Relaxed structures from a DFT study of interstitial F at the threading screw (c-type) dislocation in GaN (P63mc)

They can include metastable forms and reference structures, such as a clean host or a free molecule. Learned potentials proposed many of the starting structures, and made any amorphous part.

The defect in the dipole's cell (FGa336N336, net moment 1 μB), relaxed in r2SCAN:
673
Lattice="17.5781 -19.2567 2.5678 20.6375 19.2567 -2.5087 0 0 10.3674" pbc="T T T"
N 15.382 13.301 -1.399
N 16.967 10.534 -1.342
N 23.317 10.555 -1.306
N 24.898 13.327 -1.295
N 20.142 10.547 -1.246
N 18.553 13.307 -1.196
N 21.727 13.317 -1.165
N 20.13 16.077 -0.955
N 23.299 16.09 -0.995
Ga 13.749 8.703 -0.918
Ga 26.522 8.729 -0.892
Ga 15.347 11.454 -0.805
Ga 15.343 5.953 -0.658
Ga 24.933 5.973 -0.679
Ga 16.942 8.703 -0.685
Ga 23.335 8.719 -0.669
Ga 24.926 11.475 -0.735
Ga 20.139 8.713 -0.599
Ga 18.54 11.455 -0.623
Ga 21.735 11.464 -0.6
Ga 16.941 14.204 -0.584
Ga 18.541 5.964 -0.507
Ga 21.737 5.973 -0.51
Ga 20.134 14.207 -0.466
Ga 23.325 14.219 -0.513
N 4.249 3.242 -0.252
Ga 16.948 3.216 -0.322
Ga 20.141 3.225 -0.27
Ga 23.332 3.239 -0.33
Ga 18.535 16.952 -0.25
Ga 21.714 16.962 -0.23
Ga 12.192 0.466 0.022
Ga 15.374 0.471 -0.004
Ga 18.554 0.472 0.011
Ga 21.724 0.48 0.023
Ga 24.886 0.504 0.023
N 32.751 3.179 0.03
N 7.495 3.233 0.058
N 9.262 0.392 0.233
Ga 2.632 2.289 0.229
Ga 16.997 -2.283 0.329
Ga 23.371 -2.264 0.409
Ga 5.828 2.288 0.352
Ga 34.428 2.257 0.383
N 28.247 -3.155 0.505
Ga 13.818 -2.28 0.484
N 9.052 5.953 0.503
N 31.249 6.019 0.466
Ga 26.579 -2.192 0.646
N 29.553 3.408 0.597
Ga 31.098 2.284 0.743
N 10.619 8.708 0.697
N 29.654 8.745 0.732
Ga 24.977 -5.011 0.791
N 8.946 -3.143 0.774
N 10.737 3.218 0.808
Ga 32.854 5.011 0.843
N 7.429 -5.923 0.916
Ga 12.24 -5.02 0.908
Ga 10.63 -2.24 0.938
Ga 9.05 2.388 0.872
Ga 7.393 5.033 0.873
N 28.038 6.009 0.926
N 12.22 5.949 0.972
N 13.79 8.703 1.038
Ga 10.649 -7.766 1.139
Ga 26.565 -7.779 1.086
N 31.396 -3.163 1.135
N 26.473 8.746 1.063
N 15.387 11.449 1.148
Ga 28.149 -4.99 1.195
N 29.447 0.902 1.223
Ga 8.985 7.781 1.151
N 24.895 11.5 1.22
N 5.815 -3.164 1.313
N 26.503 3.139 1.341
Ga 29.714 5.131 1.31
N 15.369 5.925 1.299
N 24.906 5.943 1.277
N 16.963 8.691 1.269
N 23.315 8.715 1.286
N 18.555 11.461 1.33
Ga 29.738 -7.783 1.443
Ga 9.061 -4.982 1.361
N 13.794 3.142 1.44
Ga 10.581 5.027 1.391
N 18.549 5.935 1.448
N 21.731 5.943 1.446
N 20.14 8.703 1.355
N 21.727 11.476 1.353
N 16.978 14.222 1.37
N 23.309 14.253 1.441
Ga 7.476 -7.768 1.495
N 34.541 -3.177 1.504
Ga 29.769 -2.162 1.483
Ga 12.162 7.79 1.537
Ga 28.103 7.831 1.543
N 20.141 14.233 1.487
N 16.963 3.17 1.634
N 23.325 3.175 1.628
Ga 13.753 10.543 1.643
Ga 31.329 -5.031 1.67
N 7.163 -0.371 1.66
N 20.14 3.183 1.686
Ga 26.518 10.574 1.714
N 18.556 16.992 1.703
N 21.719 17.002 1.724
Ga 5.876 -5.031 1.782
N 1.042 -0.412 1.848
N 4.171 -0.391 1.802
N 32.972 -0.365 1.844
Ga 28.173 2.301 1.826
Ga 26.536 5.038 1.805
Ga 15.345 7.787 1.838
Ga 24.933 7.802 1.845
Ga 15.363 13.267 1.83
Ga 7.397 -2.252 1.887
N 36.112 -0.417 1.91
N 29.892 -0.165 1.868
Ga 13.748 5.032 1.869
Ga 16.948 10.531 1.887
Ga 23.335 10.555 1.923
Ga 24.928 13.319 1.933
N 12.24 0.295 1.977
N 15.394 0.4 1.951
N 18.546 0.423 1.966
N 21.673 0.43 1.978
N 24.75 0.383 1.987
Ga 18.543 7.793 1.996
Ga 21.74 7.8 2
Ga 20.142 10.543 1.984
Ga 18.545 13.283 2.033
Ga 32.936 -2.284 2.125
F 27.379 0.295 2.1
Ga 12.224 2.224 2.055
Ga 16.946 5.046 2.099
Ga 23.339 5.053 2.087
Ga 21.736 13.298 2.064
N 18.608 -16.024 2.249
Ga 4.253 -2.28 2.185
N 2.625 2.353 2.185
Ga 20.142 5.054 2.166
Ga 23.326 16.056 2.233
N 15.382 -16.035 2.307
N 17 -2.335 2.284
N 20.179 -2.331 2.274
Ga 8.803 0.346 2.307
Ga 15.372 2.292 2.32
Ga 24.924 2.28 2.295
N 5.808 2.382 2.301
N 34.461 2.353 2.344
Ga 20.135 16.038 2.274
N 13.827 -2.357 2.435
N 23.363 -2.342 2.373
Ga 18.55 2.304 2.402
Ga 21.733 2.311 2.405
N 16.998 -13.294 2.503
N 20.21 -13.288 2.511
N 18.601 -5.076 2.491
N 21.792 -5.08 2.546
N 18.604 -10.554 2.608
N 17.005 -7.816 2.633
N 20.204 -7.816 2.622
N 15.412 -5.078 2.587
N 26.556 -2.41 2.621
Ga 2.613 0.463 2.586
Ga 5.721 0.475 2.582
N 13.784 -13.298 2.655
N 23.425 -13.289 2.692
N 15.401 -10.555 2.685
N 21.811 -10.554 2.687
N 24.982 -5.101 2.747
Ga 16.976 -0.452 2.706
Ga 20.115 -0.45 2.716
Ga 34.554 0.45 2.675
Ga 37.685 0.455 2.662
N 31.267 2.441 2.695
Ga 17.009 -16.975 2.797
N 13.814 -7.808 2.795
N 23.402 -7.82 2.761
Ga 13.831 -0.456 2.755
Ga 23.2 -0.449 2.761
Ga 31.576 0.571 2.775
N 8.965 2.273 2.828
N 7.423 5.062 2.827
N 32.855 5.103 2.8
N 25.015 -10.551 2.92
N 12.21 -10.518 2.907
N 12.228 -5.087 2.86
N 10.674 -2.418 2.898
N 26.601 -7.798 3.042
Ga 18.591 -3.209 2.987
Ga 21.76 -3.213 3.033
Ga 26.071 -0.623 2.952
Ga 4.205 3.214 2.975
Ga 15.411 -14.233 3.125
Ga 18.605 -14.224 3.059
Ga 21.793 -14.22 3.147
N 10.609 -7.764 3.096
Ga 15.431 -3.209 3.071
Ga 10.711 -0.533 3.108
N 9.031 7.769 3.109
Ga 17.012 -11.476 3.238
Ga 20.197 -11.471 3.242
Ga 17.016 -5.966 3.208
Ga 20.19 -5.964 3.192
N 28.194 -5.039 3.153
Ga 24.929 -3.253 3.219
Ga 32.908 3.235 3.232
Ga 15.425 -8.723 3.343
Ga 18.605 -8.719 3.261
Ga 21.786 -8.719 3.329
Ga 23.364 -5.973 3.324
N 9.007 -4.987 3.322
Ga 7.378 3.181 3.271
N 29.642 5.058 3.272
Ga 13.824 -11.473 3.386
Ga 23.383 -11.469 3.405
N 29.782 -7.788 3.401
Ga 13.849 -5.97 3.385
Ga 12.295 -3.238 3.365
N 29.898 -2.391 3.443
N 10.627 4.974 3.353
Ga 24.972 -8.714 3.543
N 7.429 -7.748 3.452
N 12.204 7.755 3.495
N 28.067 7.806 3.499
Ga 12.242 -8.692 3.57
Ga 26.556 -5.952 3.614
N 31.404 -5.066 3.62
N 13.789 10.531 3.599
Ga 10.662 -11.434 3.678
Ga 10.652 -5.929 3.726
N 5.843 -4.978 3.74
Ga 28.169 -3.196 3.698
Ga 8.979 5.927 3.728
Ga 31.301 5.963 3.699
N 26.486 10.567 3.669
N 7.428 -2.169 3.846
N 27.997 2.258 3.766
N 13.795 4.989 3.827
N 26.469 5.03 3.762
N 15.376 7.766 3.794
N 24.9 7.794 3.8
N 16.968 10.533 3.84
N 15.383 13.297 3.781
Ga 9.061 -8.684 3.898
Ga 28.15 -8.711 3.87
Ga 29.67 3.222 3.864
N 18.554 7.778 3.949
Ga 10.572 8.701 3.924
N 20.143 10.546 3.937
N 23.316 10.556 3.878
N 24.896 13.328 3.889
Ga 29.741 -5.956 4.029
Ga 9.077 -3.163 3.979
N 12.241 2.18 4
Ga 10.564 3.141 4.001
N 23.31 5.031 4.041
N 21.729 7.788 3.953
Ga 29.702 8.727 3.959
N 18.553 13.305 3.986
N 21.726 13.318 4.018
Ga 7.476 -5.927 4.144
N 32.998 -2.262 4.074
N 4.256 -2.231 4.14
N 16.966 5.014 4.054
N 20.141 5.026 4.119
Ga 28.108 5.978 4.147
Ga 29.81 -0.634 4.177
Ga 12.153 5.935 4.2
N 20.125 16.078 4.229
N 23.297 16.091 4.189
N 15.38 2.25 4.275
N 24.886 2.262 4.251
Ga 13.749 8.701 4.266
Ga 26.52 8.73 4.294
Ga 31.381 -3.274 4.351
N 18.555 2.266 4.357
N 21.728 2.271 4.36
Ga 15.348 11.451 4.378
Ga 24.925 11.475 4.449
Ga 5.896 -3.175 4.538
N 2.654 0.504 4.538
N 5.852 0.538 4.514
Ga 15.343 5.952 4.526
Ga 24.93 5.977 4.506
Ga 16.942 8.702 4.498
Ga 23.334 8.72 4.515
N 34.532 0.49 4.629
N 37.692 0.494 4.615
Ga 26.524 3.242 4.554
Ga 20.139 8.712 4.585
Ga 18.54 11.453 4.56
Ga 21.735 11.464 4.583
Ga 16.942 14.199 4.6
Ga 34.531 -3.235 4.728
N 13.769 -0.506 4.711
N 16.963 -0.49 4.661
N 20.137 -0.486 4.67
N 23.286 -0.485 4.718
N 31.375 0.419 4.692
Ga 13.74 3.204 4.663
Ga 18.542 5.963 4.677
Ga 21.737 5.972 4.674
Ga 20.132 14.207 4.717
Ga 23.323 14.22 4.671
N 17.015 -16.915 4.755
N 26.352 -0.51 4.816
Ga 27.972 0.509 4.811
Ga 23.331 3.236 4.846
N 18.585 -3.23 4.941
Ga 7.507 -0.401 4.9
N 4.253 3.243 4.932
Ga 16.949 3.216 4.861
Ga 20.141 3.225 4.913
Ga 18.526 16.951 4.933
N 18.606 -14.173 5.013
N 15.383 -3.231 5.027
N 21.783 -3.232 4.988
Ga 4.263 -0.449 5.037
Ga 21.71 16.963 4.954
N 15.409 -14.175 5.081
N 21.803 -14.165 5.1
N 20.2 -5.97 5.145
Ga 1.07 -0.462 5.079
Ga 32.962 -0.523 5.09
Ga 36.112 -0.477 5.142
N 10.462 -0.402 5.088
N 17.005 -11.441 5.192
N 20.207 -11.439 5.195
N 18.604 -8.706 5.214
N 16.997 -5.968 5.162
N 24.99 -3.236 5.178
Ga 12.192 0.466 5.206
Ga 15.373 0.471 5.181
Ga 18.549 0.473 5.2
Ga 21.708 0.484 5.226
N 7.497 3.233 5.242
N 32.842 3.231 5.191
N 13.806 -11.434 5.341
N 15.402 -8.703 5.297
N 21.808 -8.709 5.283
N 13.792 -5.959 5.341
N 23.404 -5.973 5.281
N 12.161 -3.203 5.328
Ga 24.835 0.525 5.26
N 23.41 -11.448 5.359
N 9.262 0.392 5.418
Ga 2.638 2.289 5.414
Ga 15.43 -16.054 5.53
Ga 18.608 -16.048 5.477
N 12.198 -8.692 5.526
N 25.012 -8.718 5.5
Ga 16.995 -2.283 5.514
Ga 20.175 -2.283 5.503
Ga 5.83 2.288 5.536
N 10.61 -11.445 5.635
N 26.609 -5.96 5.573
Ga 23.357 -2.276 5.593
Ga 34.478 2.265 5.571
Ga 17.015 -13.301 5.732
Ga 20.195 -13.296 5.74
N 10.588 -5.93 5.685
Ga 18.6 -5.038 5.722
N 28.229 -3.175 5.66
Ga 13.817 -2.28 5.668
N 9.052 5.952 5.687
N 31.248 5.977 5.655
Ga 18.605 -10.546 5.839
N 28.196 -8.725 5.828
Ga 15.42 -5.036 5.818
Ga 21.783 -5.037 5.777
Ga 31.288 2.276 5.839
N 29.605 3.22 5.812
Ga 13.839 -13.29 5.879
Ga 23.377 -13.302 5.919
Ga 15.425 -10.544 5.914
Ga 21.79 -10.547 5.917
N 9.018 -8.691 5.855
Ga 17.014 -7.792 5.864
Ga 20.197 -7.792 5.854
Ga 26.536 -2.262 5.855
N 10.618 8.705 5.88
N 29.657 8.734 5.915
Ga 13.832 -7.786 6.027
Ga 23.382 -7.795 5.994
N 29.788 -5.951 5.987
Ga 24.963 -5.033 5.989
N 8.945 -3.143 5.958
N 10.739 3.217 5.992
Ga 32.885 5.025 6.044
Ga 24.977 -10.555 6.147
Ga 12.242 -10.535 6.137
N 7.428 -5.922 6.1
Ga 12.239 -5.02 6.092
Ga 10.63 -2.241 6.122
Ga 9.05 2.388 6.056
Ga 7.394 5.033 6.057
N 28.064 5.968 6.099
N 12.221 5.947 6.156
N 13.792 8.698 6.221
N 26.485 8.731 6.249
Ga 10.648 -7.765 6.324
Ga 26.563 -7.788 6.269
N 31.391 -3.175 6.287
Ga 8.985 7.78 6.335
N 15.394 11.433 6.331
Ga 28.141 -5.009 6.372
N 24.9 11.495 6.404
Ga 9.06 -4.982 6.545
N 5.814 -3.163 6.497
N 26.52 3.156 6.515
Ga 29.722 5.039 6.473
N 15.371 5.921 6.483
N 24.913 5.943 6.462
N 16.966 8.683 6.453
N 20.143 8.7 6.538
N 23.319 8.713 6.469
N 18.559 11.455 6.513
N 21.73 11.474 6.537
Ga 29.738 -7.788 6.628
N 13.797 3.14 6.624
Ga 10.582 5.027 6.575
N 18.553 5.93 6.632
N 21.735 5.941 6.629
N 16.988 14.208 6.553
N 23.312 14.251 6.625
Ga 7.476 -7.768 6.679
N 34.533 -3.184 6.684
Ga 29.725 -2.266 6.687
Ga 12.162 7.789 6.72
Ga 28.116 7.803 6.723
N 20.145 14.231 6.671
N 7.162 -0.37 6.845
N 28.257 0.334 6.832
N 16.969 3.167 6.819
N 23.341 3.174 6.806
Ga 13.756 10.537 6.827
Ga 31.331 -5.037 6.851
N 20.154 3.177 6.87
Ga 26.523 10.565 6.896
N 18.559 16.988 6.886
N 21.72 17.001 6.908
Ga 5.875 -5.03 6.965
N 1.033 -0.411 7.033
N 4.168 -0.39 6.987
N 32.929 -0.404 7.03
Ga 28.173 2.275 6.985
Ga 26.545 5.04 6.992
Ga 15.346 7.784 7.022
Ga 24.937 7.801 7.029
Ga 15.377 13.247 7.014
Ga 7.396 -2.251 7.071
N 36.087 -0.417 7.097
N 29.556 -0.325 7.125
N 15.405 0.398 7.136
Ga 13.75 5.03 7.053
Ga 16.954 10.522 7.071
Ga 23.338 10.553 7.107
Ga 24.931 13.316 7.117
N 12.245 0.294 7.161
N 18.577 0.42 7.154
N 21.761 0.425 7.177
N 24.969 0.414 7.202
Ga 12.227 2.223 7.239
Ga 18.547 7.788 7.18
Ga 21.743 7.799 7.184
Ga 20.145 10.54 7.168
Ga 18.552 13.277 7.217
Ga 21.739 13.296 7.247
Ga 32.918 -2.315 7.319
Ga 16.949 5.043 7.283
Ga 20.147 5.05 7.35
Ga 23.344 5.054 7.27
N 18.618 -16.02 7.432
Ga 4.251 -2.279 7.369
N 2.622 2.353 7.37
Ga 23.327 16.055 7.416
N 15.411 -16.025 7.488
N 17.008 -2.335 7.468
N 20.197 -2.327 7.458
N 23.399 -2.325 7.548
Ga 8.803 0.346 7.492
Ga 15.377 2.291 7.505
Ga 24.954 2.321 7.491
N 34.447 2.337 7.531
N 5.807 2.382 7.485
Ga 20.137 16.037 7.457
N 13.83 -2.358 7.619
Ga 18.56 2.302 7.588
Ga 21.753 2.311 7.593
N 17.006 -13.287 7.687
N 20.214 -13.284 7.695
N 18.606 -5.072 7.676
N 21.802 -5.065 7.731
N 13.799 -13.285 7.838
N 18.608 -10.549 7.792
N 17.008 -7.812 7.817
N 20.208 -7.808 7.807
N 15.414 -5.078 7.771
N 26.633 -2.329 7.824
Ga 2.607 0.463 7.77
Ga 5.719 0.476 7.766
Ga 31.397 0.507 7.815
Ga 37.668 0.452 7.846
N 31.245 2.398 7.81
N 23.426 -13.288 7.876
N 15.405 -10.55 7.868
N 21.814 -10.547 7.872
N 23.409 -7.802 7.948
N 25 -5.049 7.943
Ga 13.838 -0.457 7.939
Ga 16.994 -0.452 7.889
Ga 20.167 -0.447 7.898
Ga 23.356 -0.435 7.942
Ga 34.505 0.436 7.867
Ga 17.026 -16.973 7.984
N 13.813 -7.811 7.979
N 12.229 -5.088 8.044
Ga 26.609 -0.41 7.978
N 8.964 2.273 8.012
N 7.423 5.063 8.011
N 32.851 5.068 8
N 25.014 -10.552 8.103
N 12.206 -10.53 8.092
N 10.675 -2.419 8.081
Ga 18.61 -14.221 8.244
N 26.596 -7.803 8.225
Ga 18.604 -3.203 8.17
Ga 21.789 -3.192 8.215
Ga 4.204 3.214 8.159
Ga 15.423 -14.226 8.31
Ga 21.795 -14.22 8.331
N 10.608 -7.768 8.28
N 28.185 -5.077 8.332
Ga 15.435 -3.209 8.254
Ga 10.713 -0.533 8.291
N 9.031 7.771 8.293
Ga 17.016 -11.472 8.422
Ga 20.2 -11.467 8.426
Ga 18.609 -8.715 8.444
Ga 17.02 -5.962 8.392
Ga 20.199 -5.955 8.375
Ga 24.985 -3.166 8.402
Ga 32.865 3.182 8.432
N 29.649 5.076 8.42
Ga 15.428 -8.72 8.527
Ga 21.792 -8.709 8.513
Ga 23.38 -5.945 8.507
N 9.008 -4.989 8.505
Ga 12.297 -3.238 8.549
Ga 7.378 3.182 8.454
N 10.627 4.975 8.537
Ga 13.83 -11.467 8.572
Ga 23.383 -11.468 8.589
N 7.432 -7.753 8.636
N 29.783 -7.801 8.585
Ga 13.849 -5.971 8.569
N 29.916 -2.584 8.605
Ga 24.97 -8.715 8.728
N 12.203 7.757 8.679
N 28.069 7.802 8.679
Ga 12.239 -8.699 8.753
Ga 26.547 -5.96 8.8
N 31.423 -5.107 8.803
N 13.789 10.533 8.783
Ga 10.656 -11.457 8.86
Ga 10.652 -5.931 8.909
N 5.844 -4.98 8.923
Ga 28.168 -3.253 8.909
N 28.016 2.267 8.941
Ga 8.979 5.929 8.911
Ga 31.3 5.968 8.878
N 26.488 10.565 8.851
N 7.428 -2.17 9.029
Ga 29.668 3.268 9.041
N 13.795 4.99 9.011
N 26.477 5.026 8.951
N 15.376 7.767 8.978
N 24.901 7.792 8.984
Ga 9.063 -8.692 9.082
Ga 28.148 -8.713 9.054
N 18.554 7.779 9.133
N 21.728 7.789 9.137
Ga 10.572 8.704 9.108
Ga 29.703 8.726 9.142
Ga 29.747 -5.969 9.21
Ga 9.078 -3.164 9.163
Ga 29.746 -0.799 9.186
N 12.24 2.18 9.184
Ga 10.563 3.141 9.184
N 16.965 5.014 9.237
N 23.31 5.032 9.223
Ga 7.477 -5.93 9.327
N 33.005 -2.307 9.263
N 4.257 -2.232 9.324
N 20.141 5.026 9.303
Ga 28.113 5.978 9.337
N 24.886 2.282 9.44
Ga 12.153 5.936 9.383
N 15.379 2.25 9.458
N 18.555 2.267 9.541
N 21.729 2.275 9.546
Ga 31.403 -3.325 9.563
Ga 5.897 -3.176 9.721
N 31.318 0.269 9.704
N 2.651 0.503 9.722
N 5.851 0.538 9.698
N 16.966 -0.49 9.843
N 20.144 -0.485 9.849
N 34.51 0.476 9.815
N 37.684 0.492 9.798
Ga 13.739 3.204 9.846
Ga 26.537 3.234 9.75
N 17.009 -16.917 9.941
Ga 34.541 -3.248 9.913
N 13.769 -0.506 9.894
N 23.311 -0.482 9.885
N 26.493 -0.397 9.979
Ga 28.168 0.581 10.014
N 18.589 -3.229 10.125
Ga 7.506 -0.402 10.083
N 18.605 -14.175 10.198
N 15.385 -3.231 10.21
N 21.795 -3.224 10.172
Ga 32.91 -0.521 10.225
Ga 4.262 -0.449 10.22
N 15.407 -14.183 10.265
N 21.802 -14.165 10.285
N 16.999 -5.968 10.346
N 20.204 -5.966 10.329
Ga 1.065 -0.462 10.261
Ga 36.1 -0.478 10.32
N 10.462 -0.403 10.27
N 17.005 -11.444 10.376
N 20.207 -11.438 10.379
N 18.606 -8.705 10.397
N 25.022 -3.192 10.362
N 13.804 -11.444 10.527
N 23.41 -11.447 10.543
N 15.402 -8.706 10.481
N 21.811 -8.704 10.467
N 13.793 -5.959 10.524
N 23.415 -5.959 10.463
N 12.162 -3.203 10.512
Ga 15.416 -16.063 10.717
Ga 18.603 -16.05 10.661
N 12.2 -8.692 10.708
N 25.014 -8.714 10.685
Ga 20.181 -2.28 10.685
N 10.615 -11.443 10.814
N 26.617 -5.95 10.759
Ga 17.011 -13.305 10.916
Ga 20.194 -13.296 10.924
N 10.588 -5.93 10.868
Ga 18.602 -5.037 10.905
Ga 18.605 -10.547 11.022
N 9.02 -8.693 11.038
N 28.196 -8.722 11.012
Ga 17.014 -7.793 11.048
Ga 20.198 -7.791 11.036
Ga 15.421 -5.036 11.001
Ga 21.788 -5.033 10.958
Ga 13.833 -13.305 11.067
Ga 23.377 -13.3 11.102
Ga 15.423 -10.548 11.099
Ga 21.791 -10.544 11.1
Ga 13.832 -7.786 11.21
Ga 23.386 -7.787 11.175
N 29.788 -5.945 11.17
Ga 24.977 -10.552 11.331
Ga 12.243 -10.534 11.319
